Relaxed structures from a DFT study of the etch step CHF3(g) → CHF2 (on 1 Si) + F (on 1 Si) (CHF3 breaking its C-F bond) on bare Si(100), with buckled dimers (p(2×2))

They can include metastable forms and reference structures, such as a clean host or a free molecule. Learned potentials proposed many of the starting structures, and made any amorphous part.

A slab (CF3H17Si56), relaxed in r2SCAN+rVV10 with the first 32 atoms held:
77
Lattice="10.8715 0 0 0 10.8715 0 0 0 25" pbc="T T F"
H 0.814 0.797 6.007
H 6.227 0.815 6
H 1.92 1.904 6.007
H 7.338 1.927 6
H 3.515 3.532 6.007
H 8.969 3.509 6
H 4.622 4.638 6.007
H 10.08 4.62 6
H 6.25 6.233 6.007
H 0.791 6.251 6
H 7.356 7.339 6.007
H 1.903 7.362 6
H 3.533 8.945 6
H 8.951 8.968 6.007
H 4.644 10.056 6
H 10.057 10.074 6.007
Si 0 0 6.928
Si 5.436 0 6.928
Si 2.718 2.718 6.928
Si 8.154 2.718 6.928
Si 0 5.436 6.928
Si 5.436 5.436 6.928
Si 2.718 8.154 6.928
Si 8.154 8.154 6.928
Si 4.077 1.359 8.287
Si 9.513 1.359 8.287
Si 1.359 4.077 8.287
Si 6.795 4.077 8.287
Si 4.077 6.795 8.287
Si 9.513 6.795 8.287
Si 1.359 9.513 8.287
Si 6.795 9.513 8.287
Si 8.143 0.009 9.644
Si 5.483 2.67 9.642
Si 10.824 2.767 9.642
Si 2.709 5.445 9.646
Si 8.164 5.427 9.644
Si 0.047 8.106 9.643
Si 5.387 8.203 9.642
Si 2.726 10.864 9.646
Si 1.334 1.385 10.901
Si 4.101 4.051 10.901
Si 6.772 6.82 10.896
Si 9.535 9.488 10.899
Si 6.817 1.336 11.101
Si 9.491 4.1 11.101
Si 1.382 6.773 11.101
Si 4.053 9.535 11.101
Si 10.868 0 12.223
Si 2.717 2.718 12.231
Si 5.437 5.439 12.221
Si 8.151 8.154 12.226
Si 5.433 0.001 12.509
Si 8.156 2.717 12.507
Si 0.003 5.435 12.51
Si 2.717 8.155 12.511
Si 9.667 1.364 13.761
Si 4.079 1.511 13.765
Si 1.357 3.924 13.768
Si 6.641 4.074 13.753
Si 4.228 6.792 13.755
Si 9.519 6.95 13.758
Si 6.792 9.364 13.761
Si 1.204 9.517 13.755
Si 2.017 0.701 14.493
Si 3.418 4.734 14.494
Si 7.465 6.128 14.483
Si 8.854 10.175 14.485
Si 0.446 2.271 15.228
Si 4.994 3.165 15.221
Si 5.891 7.697 15.207
Si 10.424 8.609 15.215
F 2.985 9.33 16.743
F 2.536 7.203 16.81
C 2.987 8.241 17.534
H 3.996 8.042 17.898
F 2.136 8.454 18.537

A slab (CF3H17Si56), relaxed in r2SCAN+rVV10 with the first 32 atoms held:
77
Lattice="10.8715 0 0 0 10.8715 0 0 0 25" pbc="T T F"
H 0.814 0.797 6.007
H 6.227 0.815 6
H 1.92 1.904 6.007
H 7.338 1.927 6
H 3.515 3.532 6.007
H 8.969 3.509 6
H 4.622 4.638 6.007
H 10.08 4.62 6
H 6.25 6.233 6.007
H 0.791 6.251 6
H 7.356 7.339 6.007
H 1.903 7.362 6
H 3.533 8.945 6
H 8.951 8.968 6.007
H 4.644 10.056 6
H 10.057 10.074 6.007
Si 0 0 6.928
Si 5.436 0 6.928
Si 2.718 2.718 6.928
Si 8.154 2.718 6.928
Si 0 5.436 6.928
Si 5.436 5.436 6.928
Si 2.718 8.154 6.928
Si 8.154 8.154 6.928
Si 4.077 1.359 8.287
Si 9.513 1.359 8.287
Si 1.359 4.077 8.287
Si 6.795 4.077 8.287
Si 4.077 6.795 8.287
Si 9.513 6.795 8.287
Si 1.359 9.513 8.287
Si 6.795 9.513 8.287
Si 8.144 0.011 9.644
Si 5.483 2.671 9.643
Si 10.824 2.765 9.643
Si 2.71 5.444 9.646
Si 8.163 5.427 9.645
Si 0.049 8.105 9.642
Si 5.387 8.202 9.642
Si 2.726 10.863 9.645
Si 1.336 1.383 10.902
Si 4.101 4.052 10.904
Si 6.769 6.819 10.899
Si 9.537 9.49 10.896
Si 6.817 1.337 11.101
Si 9.491 4.101 11.1
Si 1.383 6.77 11.101
Si 4.053 9.535 11.1
Si 2.717 2.718 12.231
Si 5.437 5.436 12.23
Si 8.155 8.156 12.22
Si 0 10.868 12.224
Si 5.434 0 12.507
Si 8.154 2.721 12.506
Si 0.002 5.434 12.51
Si 2.721 8.149 12.509
Si 9.511 6.948 13.749
Si 9.663 1.363 13.754
Si 4.082 1.512 13.763
Si 1.358 3.925 13.767
Si 6.646 4.077 13.763
Si 4.231 6.794 13.767
Si 6.787 9.356 13.755
Si 1.212 9.51 13.757
Si 2.024 0.696 14.488
Si 3.416 4.736 14.5
Si 7.457 6.135 14.495
Si 8.841 10.181 14.478
Si 0.45 2.261 15.21
Si 4.992 3.166 15.22
Si 5.884 7.709 15.228
Si 10.413 8.613 15.201
F 0.356 5.488 16.679
F 9.102 5.12 16.957
C 10.198 5.666 17.522
H 10.041 6.729 17.708
F 10.458 5.002 18.648

A slab (CF3H17Si56), relaxed in r2SCAN+rVV10 with the first 32 atoms held:
77
Lattice="10.8715 0 0 0 10.8715 0 0 0 25" pbc="T T F"
H 0.814 0.797 6.007
H 6.227 0.815 6
H 1.92 1.904 6.007
H 7.338 1.927 6
H 3.515 3.532 6.007
H 8.969 3.509 6
H 4.622 4.638 6.007
H 10.08 4.62 6
H 6.25 6.233 6.007
H 0.791 6.251 6
H 7.356 7.339 6.007
H 1.903 7.362 6
H 3.533 8.945 6
H 8.951 8.968 6.007
H 4.644 10.056 6
H 10.057 10.074 6.007
Si 0 0 6.928
Si 5.436 0 6.928
Si 2.718 2.718 6.928
Si 8.154 2.718 6.928
Si 0 5.436 6.928
Si 5.436 5.436 6.928
Si 2.718 8.154 6.928
Si 8.154 8.154 6.928
Si 4.077 1.359 8.287
Si 9.513 1.359 8.287
Si 1.359 4.077 8.287
Si 6.795 4.077 8.287
Si 4.077 6.795 8.287
Si 9.513 6.795 8.287
Si 1.359 9.513 8.287
Si 6.795 9.513 8.287
Si 8.144 0.008 9.646
Si 5.484 2.669 9.641
Si 10.825 2.765 9.643
Si 2.709 5.445 9.645
Si 8.164 5.427 9.644
Si 0.046 8.107 9.642
Si 5.388 8.202 9.643
Si 2.727 10.863 9.645
Si 1.335 1.382 10.902
Si 4.101 4.05 10.897
Si 6.773 6.82 10.899
Si 9.535 9.488 10.904
Si 6.816 1.335 11.102
Si 9.49 4.099 11.1
Si 1.381 6.774 11.099
Si 4.055 9.538 11.102
Si -0.001 0 12.228
Si 2.717 2.718 12.226
Si 5.438 5.435 12.217
Si 8.152 8.154 12.232
Si 5.433 0.004 12.514
Si 8.152 2.718 12.507
Si 0 5.438 12.506
Si 2.715 8.157 12.506
Si 4.227 6.789 13.742
Si 9.662 1.361 13.761
Si 4.078 1.52 13.768
Si 1.357 3.926 13.753
Si 6.639 4.075 13.756
Si 9.518 6.947 13.765
Si 6.791 9.364 13.767
Si 1.209 9.516 13.764
Si 2.016 0.709 14.494
Si 3.409 4.74 14.493
Si 7.458 6.131 14.485
Si 8.854 10.172 14.497
Si 0.443 2.28 15.216
Si 4.992 3.171 15.233
Si 5.878 7.696 15.207
Si 10.428 8.602 15.22
F 2.507 5.789 16.903
H 4.389 6.095 17.544
C 3.363 6.083 17.917
F 3.014 7.274 18.402
F 3.198 5.164 18.865

A slab (CF3H19Si56), relaxed in r2SCAN+rVV10 with the first 32 atoms held:
79
Lattice="10.8715 0 0 0 10.8715 0 0 0 25" pbc="T T F"
H 0.814 0.798 6.007
H 6.227 0.815 6
H 1.92 1.904 6.007
H 7.338 1.927 6
H 3.515 3.532 6.007
H 8.969 3.509 6
H 4.622 4.638 6.007
H 10.08 4.62 6
H 6.25 6.233 6.007
H 0.791 6.251 6
H 7.356 7.339 6.007
H 1.903 7.362 6
H 3.533 8.945 6
H 8.951 8.968 6.007
H 4.644 10.056 6
H 10.057 10.074 6.007
Si 0 0 6.928
Si 5.436 0 6.928
Si 2.718 2.718 6.928
Si 8.154 2.718 6.928
Si 0 5.436 6.928
Si 5.436 5.436 6.928
Si 2.718 8.154 6.928
Si 8.154 8.154 6.928
Si 4.077 1.359 8.287
Si 9.513 1.359 8.287
Si 1.359 4.077 8.287
Si 6.795 4.077 8.287
Si 4.077 6.795 8.287
Si 9.513 6.795 8.287
Si 1.359 9.513 8.287
Si 6.795 9.513 8.287
Si 8.141 0.011 9.648
Si 5.466 2.687 9.648
Si 10.832 2.758 9.636
Si 2.708 5.449 9.648
Si 8.17 5.42 9.64
Si 0.031 8.124 9.648
Si 5.393 8.197 9.637
Si 2.736 10.854 9.642
Si 1.344 1.374 10.889
Si 4.089 4.069 10.933
Si 6.777 6.812 10.886
Si 9.521 9.5 10.933
Si 6.803 1.342 11.085
Si 9.502 4.088 11.093
Si 1.377 6.787 11.085
Si 4.066 9.524 11.102
Si 2.733 2.681 12.227
Si 5.47 5.433 12.231
Si 8.157 8.119 12.231
Si 0.037 10.857 12.227
Si 5.431 0.013 12.505
Si 8.138 2.719 12.485
Si 0 5.452 12.485
Si 2.706 8.16 12.505
Si 9.611 1.311 13.715
Si 1.409 3.98 13.714
Si 6.681 4.112 13.75
Si 4.186 6.753 13.738
Si 9.479 6.909 13.749
Si 6.838 9.405 13.737
Si 4.028 1.472 13.766
Si 1.247 9.563 13.766
Si 3.485 4.67 14.511
Si 8.921 10.107 14.51
Si 0.559 2.161 14.933
Si 7.706 5.885 14.913
Si 2.259 0.461 14.955
Si 5.997 7.595 14.986
Si 5.045 3.11 15.161
Si 10.48 8.547 15.159
H 2.604 0.115 16.363
F 8.149 5.442 16.402
H 5.614 7.978 16.374
C 0.025 2.694 16.716
H 10.116 3.464 16.76
F 10.436 1.598 17.403
F 1.117 3.172 17.399

A slab (CF3H17Si56), relaxed in r2SCAN+rVV10 with the first 32 atoms held:
77
Lattice="10.8715 0 0 0 10.8715 0 0 0 25" pbc="T T F"
H 0.814 0.798 6.007
H 6.227 0.815 6
H 1.92 1.904 6.007
H 7.338 1.927 6
H 3.515 3.532 6.007
H 8.969 3.509 6
H 4.622 4.638 6.007
H 10.08 4.62 6
H 6.25 6.233 6.007
H 0.791 6.251 6
H 7.356 7.339 6.007
H 1.903 7.362 6
H 3.533 8.945 6
H 8.951 8.968 6.007
H 4.644 10.056 6
H 10.057 10.074 6.007
Si 0 0 6.928
Si 5.436 0 6.928
Si 2.718 2.718 6.928
Si 8.154 2.718 6.928
Si 0 5.436 6.928
Si 5.436 5.436 6.928
Si 2.718 8.154 6.928
Si 8.154 8.154 6.928
Si 4.077 1.359 8.287
Si 9.513 1.359 8.287
Si 1.359 4.077 8.287
Si 6.795 4.077 8.287
Si 4.077 6.795 8.287
Si 9.513 6.795 8.287
Si 1.359 9.513 8.287
Si 6.795 9.513 8.287
Si 8.142 0.009 9.645
Si 5.466 2.688 9.646
Si 10.834 2.756 9.64
Si 2.709 5.447 9.645
Si 8.167 5.423 9.645
Si 0.03 8.124 9.646
Si 5.394 8.196 9.639
Si 2.736 10.854 9.641
Si 1.348 1.371 10.894
Si 4.092 4.07 10.932
Si 6.775 6.816 10.899
Si 9.521 9.499 10.932
Si 6.805 1.343 11.078
Si 9.502 4.088 11.094
Si 1.376 6.784 11.078
Si 4.066 9.524 11.099
Si 2.734 2.682 12.231
Si 5.472 5.43 12.243
Si 8.161 8.119 12.243
Si 0.037 10.857 12.23
Si 5.431 0.015 12.495
Si 8.136 2.715 12.482
Si 0.003 5.454 12.482
Si 2.703 8.158 12.495
Si 9.606 1.309 13.711
Si 1.408 3.983 13.712
Si 4.171 6.76 13.741
Si 6.828 9.417 13.742
Si 4.047 1.476 13.762
Si 6.684 4.103 13.754
Si 9.487 6.906 13.753
Si 1.242 9.543 13.762
Si 3.486 4.672 14.503
Si 8.916 10.103 14.503
Si 2.249 0.469 14.878
Si 0.564 2.154 14.921
Si 7.717 5.872 14.905
Si 6.015 7.573 14.92
Si 5.048 3.112 15.17
Si 10.477 8.542 15.17
F 8.139 5.451 16.403
C 0.057 2.661 16.718
H 10.155 3.435 16.785
F 10.47 1.558 17.394
F 1.161 3.121 17.392
